Relaxed structures: I41/amd Sn(100) on R-3m Sb2Te3(0001)

7 cells of Sn(100) on 8 of Sb2Te3(0001), with [012] along [1-210]; the film is strained by +1.6% and −3.9% in the plane and +1.7% along its normal. The learned potential PET-MAD placed the film on the substrate, for up to three pairs of terminations. DFT then relaxed up to 6 Å on each side of the interface, with the rest of the substrate held and the rest of the film rigid, and the same atoms of each slab alone.

The interface (Sb48Sn56Te72), relaxed in r2SCAN+rVV10:
176
Lattice="8.5641 0 0 0 14.8335 0 0 0 53.76" pbc="T T F"
Te 0.005 0 6.818
Te 4.287 0 6.818
Te 2.146 3.709 6.818
Te 6.428 3.709 6.818
Te 0.005 7.417 6.818
Te 4.287 7.417 6.818
Te 2.146 11.125 6.818
Te 6.428 11.125 6.818
Sb 2.145 1.239 8.509
Sb 6.427 1.239 8.509
Sb 0.004 4.948 8.509
Sb 4.286 4.948 8.509
Sb 2.145 8.656 8.509
Sb 6.427 8.656 8.509
Sb 0.004 12.364 8.509
Sb 4.286 12.364 8.509
Te 0.002 2.474 10.481
Te 4.284 2.474 10.481
Te 2.143 6.183 10.481
Te 6.425 6.183 10.481
Te 0.002 9.891 10.481
Te 4.284 9.891 10.481
Te 2.143 13.6 10.481
Te 6.425 13.6 10.481
Sb 0 0 12.449
Sb 4.282 0 12.449
Sb 2.141 3.708 12.449
Sb 6.423 3.708 12.449
Sb 0 7.417 12.449
Sb 4.282 7.417 12.449
Sb 2.141 11.125 12.449
Sb 6.423 11.125 12.449
Te 2.141 1.236 14.15
Te 6.423 1.236 14.15
Te 0 4.944 14.15
Te 4.282 4.944 14.15
Te 2.141 8.653 14.15
Te 6.423 8.653 14.15
Te 0 12.361 14.15
Te 4.282 12.361 14.15
Te 0 2.472 17.179
Te 4.282 2.472 17.179
Te 2.141 6.181 17.179
Te 6.423 6.181 17.179
Te 0 9.889 17.179
Te 4.282 9.889 17.179
Te 2.141 13.597 17.179
Te 6.423 13.597 17.179
Sb 0 0 18.88
Sb 4.282 0 18.88
Sb 2.141 3.708 18.88
Sb 6.423 3.708 18.88
Sb 0 7.417 18.88
Sb 4.282 7.417 18.88
Sb 2.141 11.125 18.88
Sb 6.423 11.125 18.88
Te 2.141 1.236 20.854
Te 6.423 1.236 20.854
Te 0 4.944 20.854
Te 4.282 4.944 20.854
Te 2.141 8.653 20.854
Te 6.423 8.653 20.854
Te 0 12.361 20.854
Te 4.282 12.361 20.854
Sb 0 2.472 22.828
Sb 4.282 2.472 22.828
Sb 2.141 6.181 22.828
Sb 6.423 6.181 22.828
Sb 0 9.889 22.828
Sb 4.282 9.889 22.828
Sb 2.141 13.597 22.828
Sb 6.423 13.597 22.828
Te 0 0 24.529
Te 4.282 0 24.529
Te 2.141 3.708 24.529
Te 6.423 3.708 24.529
Te 0 7.417 24.529
Te 4.282 7.417 24.529
Te 2.141 11.125 24.529
Te 6.423 11.125 24.529
Te 2.141 1.236 27.558
Te 6.423 1.236 27.558
Te 0 4.944 27.558
Te 4.282 4.944 27.558
Te 2.141 8.653 27.558
Te 6.423 8.653 27.558
Te 0 12.361 27.558
Te 4.282 12.361 27.558
Sb 0 2.472 29.259
Sb 4.282 2.472 29.259
Sb 2.141 6.181 29.259
Sb 6.423 6.181 29.259
Sb 0 9.889 29.259
Sb 4.282 9.889 29.259
Sb 2.141 13.597 29.259
Sb 6.423 13.597 29.259
Te 4.282 0.002 31.231
Te 8.557 0 31.241
Te 2.146 3.706 31.241
Te 6.424 3.716 31.241
Te 0 7.42 31.226
Te 4.275 7.418 31.24
Te 2.143 11.134 31.238
Te 6.428 11.122 31.24
Sb 2.117 1.224 33.192
Sb 6.425 1.253 33.181
Sb 0.018 4.933 33.187
Sb 4.286 4.936 33.246
Sb 6.399 8.641 33.193
Sb 2.144 8.671 33.178
Sb 4.302 12.347 33.188
Sb 0.003 12.351 33.247
Te 0.002 2.479 34.93
Te 4.278 2.472 34.94
Te 2.136 6.196 34.932
Te 6.43 6.186 34.941
Te 4.283 9.892 34.93
Te 8.561 9.887 34.941
Te 2.148 13.601 34.94
Te 6.418 13.609 34.933
Sn 4.156 0.059 38.064
Sn 7.218 1.101 38.105
Sn 1.73 2.167 38.104
Sn 4.819 3.261 38.137
Sn 7.843 4.311 38.109
Sn 2.347 5.318 38.137
Sn 5.359 6.42 38.132
Sn 8.453 7.472 38.059
Sn 2.92 8.519 38.103
Sn 6.024 9.577 38.101
Sn 0.521 10.683 38.134
Sn 3.572 11.72 38.11
Sn 6.616 12.74 38.143
Sn 1.089 13.832 38.133
Sn 4.137 0.096 41.083
Sn 7.256 1.067 41.106
Sn 1.709 2.214 41.109
Sn 4.831 3.209 41.147
Sn 7.814 4.337 41.108
Sn 5.34 6.458 41.144
Sn 8.475 7.434 41.079
Sn 2.91 8.565 41.105
Sn 6.043 9.552 41.108
Sn 0.478 10.708 41.148
Sn 3.583 11.675 41.11
Sn 1.121 13.794 41.142
Sn 2.368 5.296 41.151
Sn 6.582 12.791 41.152
Sn 7.103 1.222 44.124
Sn 1.847 2.068 44.126
Sn 4.656 3.341 44.124
Sn 7.965 4.187 44.126
Sn 2.21 5.46 44.124
Sn 5.518 6.306 44.126
Sn 8.327 7.579 44.124
Sn 3.071 8.425 44.126
Sn 5.88 9.698 44.124
Sn 0.624 10.544 44.126
Sn 3.433 11.817 44.124
Sn 6.741 12.664 44.126
Sn 0.986 13.937 44.124
Sn 4.294 14.783 44.126
Sn 4.083 0.132 47.096
Sn 7.318 1.039 47.091
Sn 1.636 2.251 47.096
Sn 4.872 3.158 47.091
Sn 7.754 4.37 47.096
Sn 2.425 5.277 47.091
Sn 5.307 6.489 47.096
Sn 8.542 7.396 47.091
Sn 2.86 8.608 47.096
Sn 6.095 9.515 47.091
Sn 0.413 10.727 47.096
Sn 3.648 11.634 47.091
Sn 6.53 12.846 47.096
Sn 1.201 13.754 47.091

The strained slab of I41/amd Sn(100) alone (Sn56), relaxed in r2SCAN+rVV10:
56
Lattice="8.5641 0 0 0 14.8335 0 0 0 22.4" pbc="T T F"
Sn 4.115 0.093 6.692
Sn 7.276 1.073 6.692
Sn 1.668 2.212 6.692
Sn 4.83 3.193 6.692
Sn 7.785 4.33 6.692
Sn 2.384 5.313 6.693
Sn 5.338 6.449 6.693
Sn 8.499 7.431 6.693
Sn 2.891 8.569 6.692
Sn 6.052 9.55 6.692
Sn 0.443 10.687 6.693
Sn 3.606 11.67 6.691
Sn 6.561 12.807 6.692
Sn 1.16 13.788 6.692
Sn 4.118 0.112 9.674
Sn 7.277 1.053 9.672
Sn 1.671 2.231 9.673
Sn 4.83 3.173 9.672
Sn 7.789 4.35 9.672
Sn 2.384 5.292 9.672
Sn 5.342 6.47 9.673
Sn 8.501 7.41 9.672
Sn 2.894 8.588 9.673
Sn 6.053 9.53 9.672
Sn 0.448 10.707 9.673
Sn 3.607 11.649 9.671
Sn 6.565 12.826 9.672
Sn 1.16 13.768 9.671
Sn 7.105 1.222 12.684
Sn 1.849 2.068 12.687
Sn 4.658 3.341 12.684
Sn 7.966 4.187 12.687
Sn 2.211 5.46 12.684
Sn 5.519 6.306 12.687
Sn 8.329 7.579 12.684
Sn 3.072 8.425 12.687
Sn 5.882 9.698 12.684
Sn 0.626 10.544 12.687
Sn 3.435 11.817 12.684
Sn 6.743 12.663 12.687
Sn 0.988 13.936 12.684
Sn 4.296 14.782 12.687
Sn 4.085 0.131 15.657
Sn 7.32 1.038 15.652
Sn 1.638 2.25 15.657
Sn 4.873 3.158 15.652
Sn 7.755 4.369 15.657
Sn 2.426 5.277 15.652
Sn 5.309 6.488 15.657
Sn 8.544 7.396 15.652
Sn 2.862 8.607 15.657
Sn 6.097 9.515 15.652
Sn 0.415 10.726 15.657
Sn 3.65 11.634 15.652
Sn 6.532 12.845 15.657
Sn 1.203 13.753 15.652
